Relaxed structures from a DFT study of an adlayer of atomic H on Mo(110)

They can include metastable forms and reference structures, such as a clean host or a free molecule. Learned potentials proposed many of the starting structures, and made any amorphous part.

A slab (H26Mo64), relaxed in rev-vdW-DF2 with the first 32 atoms held:
90
Lattice="10.9074 0 0 -3.6358 10.2836 0 0 0 22.5" pbc="T T F"
Mo 0 0 6
Mo 2.727 0 6
Mo 5.454 0 6
Mo 8.181 0 6
Mo -0.909 2.571 6
Mo 1.818 2.571 6
Mo 4.545 2.571 6
Mo 7.272 2.571 6
Mo -1.818 5.142 6
Mo 0.909 5.142 6
Mo 3.636 5.142 6
Mo 6.363 5.142 6
Mo -2.727 7.713 6
Mo 0 7.713 6
Mo 2.727 7.713 6
Mo 5.454 7.713 6
Mo 0.909 1.285 8.226
Mo 3.636 1.285 8.226
Mo 6.363 1.285 8.226
Mo 9.089 1.285 8.226
Mo 0 3.856 8.226
Mo 2.727 3.856 8.226
Mo 5.454 3.856 8.226
Mo 8.181 3.856 8.226
Mo -0.909 6.427 8.226
Mo 1.818 6.427 8.226
Mo 4.545 6.427 8.226
Mo 7.272 6.427 8.226
Mo -1.818 8.998 8.226
Mo 0.909 8.998 8.226
Mo 3.636 8.998 8.226
Mo 6.363 8.998 8.226
Mo 6.379 5.131 10.45
Mo 8.163 7.726 10.448
Mo 10.894 0.016 10.484
Mo 7.284 2.548 10.467
Mo 1.814 2.568 10.472
Mo 4.519 2.598 10.471
Mo 9.98 2.575 10.466
Mo -1.818 5.141 10.461
Mo 0.941 5.121 10.461
Mo 3.634 5.139 10.471
Mo -0.004 7.707 10.452
Mo 2.71 7.73 10.46
Mo 5.449 7.708 10.474
Mo -0.886 10.265 10.452
Mo 1.82 10.277 10.467
Mo 4.565 10.272 10.474
Mo -0.892 6.465 12.539
Mo 0.936 1.272 12.556
Mo 6.381 1.324 12.567
Mo 4.537 6.407 12.556
Mo 3.637 1.258 12.684
Mo 5.471 3.834 12.662
Mo -0.024 3.871 12.698
Mo 8.241 3.97 12.708
Mo 1.803 6.448 12.672
Mo 7.266 6.407 12.705
Mo -1.819 8.984 12.682
Mo 3.639 9.001 12.717
Mo 9.121 1.296 12.814
Mo 6.351 8.93 12.775
Mo 0.946 9.045 12.784
Mo 2.709 3.846 12.974
H 7.637 0.368 13.649
H 5.824 5.49 13.644
H 3.263 7.335 13.642
H 2.176 0.36 13.666
H -0.312 2.198 13.659
H 5.045 2.164 13.652
H 6.862 3.056 13.711
H 0.363 5.522 13.653
H -2.184 7.303 13.658
H 4.324 0.172 14.021
H 9.926 0.158 13.963
H 2.891 2.321 14.025
H 1.225 3.534 14.046
H -1.316 4.098 14.028
H 4.219 4.239 13.982
H 7.875 5.242 14.038
H 2.583 5.396 13.999
H 1.044 7.514 13.957
H 6.536 7.513 14.008
H -0.538 8.639 13.956
H 4.922 8.69 14.027
H -3.119 9.275 13.979
H 2.366 9.293 14.036
H 8.627 2.233 14.444
H 8.957 1.503 14.713
H 2.742 3.847 14.688

A slab (H26Mo64), relaxed in rev-vdW-DF2 with the first 32 atoms held:
90
Lattice="10.9074 0 0 -3.6358 10.2836 0 0 0 22.5" pbc="T T F"
Mo 0 0 6
Mo 2.727 0 6
Mo 5.454 0 6
Mo 8.181 0 6
Mo -0.909 2.571 6
Mo 1.818 2.571 6
Mo 4.545 2.571 6
Mo 7.272 2.571 6
Mo -1.818 5.142 6
Mo 0.909 5.142 6
Mo 3.636 5.142 6
Mo 6.363 5.142 6
Mo -2.727 7.713 6
Mo 0 7.713 6
Mo 2.727 7.713 6
Mo 5.454 7.713 6
Mo 0.909 1.285 8.226
Mo 3.636 1.285 8.226
Mo 6.363 1.285 8.226
Mo 9.089 1.285 8.226
Mo 0 3.856 8.226
Mo 2.727 3.856 8.226
Mo 5.454 3.856 8.226
Mo 8.181 3.856 8.226
Mo -0.909 6.427 8.226
Mo 1.818 6.427 8.226
Mo 4.545 6.427 8.226
Mo 7.272 6.427 8.226
Mo -1.818 8.998 8.226
Mo 0.909 8.998 8.226
Mo 3.636 8.998 8.226
Mo 6.363 8.998 8.226
Mo 9.036 5.118 10.443
Mo 0.941 5.165 10.428
Mo 4.561 10.281 10.401
Mo 2.713 0.018 10.475
Mo -0.892 2.548 10.465
Mo 1.812 2.567 10.479
Mo 4.556 2.568 10.474
Mo 7.255 2.568 10.489
Mo 3.637 5.136 10.47
Mo 6.343 5.152 10.465
Mo -2.706 7.709 10.464
Mo -0.015 7.716 10.485
Mo 2.747 7.715 10.474
Mo 5.451 7.706 10.477
Mo 1.796 10.272 10.471
Mo 7.273 10.274 10.478
H -0.465 5.215 11.659
H 7.501 0.3 12.075
Mo 2.744 3.895 12.582
Mo 8.19 3.894 12.606
Mo 6.381 9.003 12.558
Mo 0.944 9.089 12.602
Mo 9.043 1.211 12.749
Mo 3.624 1.337 12.721
Mo -0.052 3.723 12.726
Mo 5.465 3.904 12.735
Mo 1.748 6.361 12.695
Mo 7.289 6.453 12.695
Mo 3.577 8.845 12.745
Mo -1.808 9.044 12.727
Mo 0.914 1.285 12.804
Mo 4.576 6.429 12.782
Mo 6.338 1.465 12.888
Mo -0.871 6.625 12.867
H 1.323 4.659 13.643
H 9.389 2.851 13.69
H 3.991 3.035 13.7
H 6.95 4.823 13.697
H 2.124 7.966 13.658
H 7.663 8.139 13.654
H 5.03 9.76 13.699
H -0.338 9.971 13.687
H -1.115 4.811 13.783
H 3.062 5.617 13.77
H 2.44 9.915 13.771
H 6.016 6.966 13.922
H 10.336 0.799 13.971
H 2.354 1.7 14.001
H 8.521 6.255 14.038
H 4.874 1.157 14.077
H 7.761 1.419 14.131
H 0.59 2.677 14.083
H 6.174 2.838 14.115
H 4.914 5.066 14.075
H 0.514 6.57 14.118
H 4.147 7.725 14.109
H -1.076 7.97 14.107
H -2.469 10.13 14.062

A slab (H26Mo64), relaxed in rev-vdW-DF2 with the first 32 atoms held:
90
Lattice="10.9074 0 0 -3.6358 10.2836 0 0 0 22.5" pbc="T T F"
Mo 0 0 6
Mo 2.727 0 6
Mo 5.454 0 6
Mo 8.181 0 6
Mo -0.909 2.571 6
Mo 1.818 2.571 6
Mo 4.545 2.571 6
Mo 7.272 2.571 6
Mo -1.818 5.142 6
Mo 0.909 5.142 6
Mo 3.636 5.142 6
Mo 6.363 5.142 6
Mo -2.727 7.713 6
Mo 0 7.713 6
Mo 2.727 7.713 6
Mo 5.454 7.713 6
Mo 0.909 1.285 8.226
Mo 3.636 1.285 8.226
Mo 6.363 1.285 8.226
Mo 9.089 1.285 8.226
Mo 0 3.856 8.226
Mo 2.727 3.856 8.226
Mo 5.454 3.856 8.226
Mo 8.181 3.856 8.226
Mo -0.909 6.427 8.226
Mo 1.818 6.427 8.226
Mo 4.545 6.427 8.226
Mo 7.272 6.427 8.226
Mo -1.818 8.998 8.226
Mo 0.909 8.998 8.226
Mo 3.636 8.998 8.226
Mo 6.363 8.998 8.226
Mo 5.426 0.074 10.445
Mo 6.312 5.124 10.442
Mo -1.782 5.165 10.432
Mo 2.747 7.658 10.433
Mo 10.887 0.016 10.47
Mo 1.836 2.558 10.463
Mo 4.532 2.576 10.482
Mo 7.301 2.554 10.47
Mo 9.994 2.569 10.478
Mo 0.911 5.136 10.481
Mo 3.61 5.148 10.468
Mo 0.017 7.708 10.473
Mo 5.481 7.704 10.482
Mo 8.173 7.719 10.486
Mo -0.923 10.278 10.478
Mo 4.553 10.277 10.478
H 2.164 8.964 11.582
H 7.717 5.222 11.661
Mo 0.007 3.86 12.557
Mo 5.442 3.87 12.577
Mo -1.82 9.033 12.565
Mo 3.692 9.014 12.616
Mo 0.91 1.309 12.708
Mo 6.328 1.258 12.723
Mo 2.733 3.876 12.727
Mo -0.927 6.391 12.724
Mo 4.552 6.441 12.695
Mo 6.371 9.028 12.747
Mo 3.653 1.336 12.811
Mo 9.096 1.288 12.812
Mo 8.155 3.776 12.757
Mo 1.806 6.397 12.821
Mo 0.808 8.954 12.804
Mo 7.296 6.566 12.9
H 6.691 2.9 13.682
H 1.283 2.982 13.67
H -1.315 4.704 13.665
H 4.196 4.79 13.68
H -0.597 8.088 13.726
H 4.928 8.149 13.718
H 2.297 9.834 13.678
H -3.058 9.945 13.688
H 7.603 0.754 13.951
H 2.178 1.022 14.012
H -0.355 1.699 13.991
H 3.463 2.774 14.036
H 7.334 4.898 13.967
H 0.348 5.998 13.997
H 5.789 6.168 14.035
H 3.282 6.863 13.963
H 0.046 10.072 14.024
H 5.073 1.526 14.066
H 8.777 2.687 14.09
H 2.09 5.005 14.068
H -2.176 6.664 14.107
H 1.538 7.852 14.085
H 7.069 7.931 14.124
H 5.735 10.15 14.069
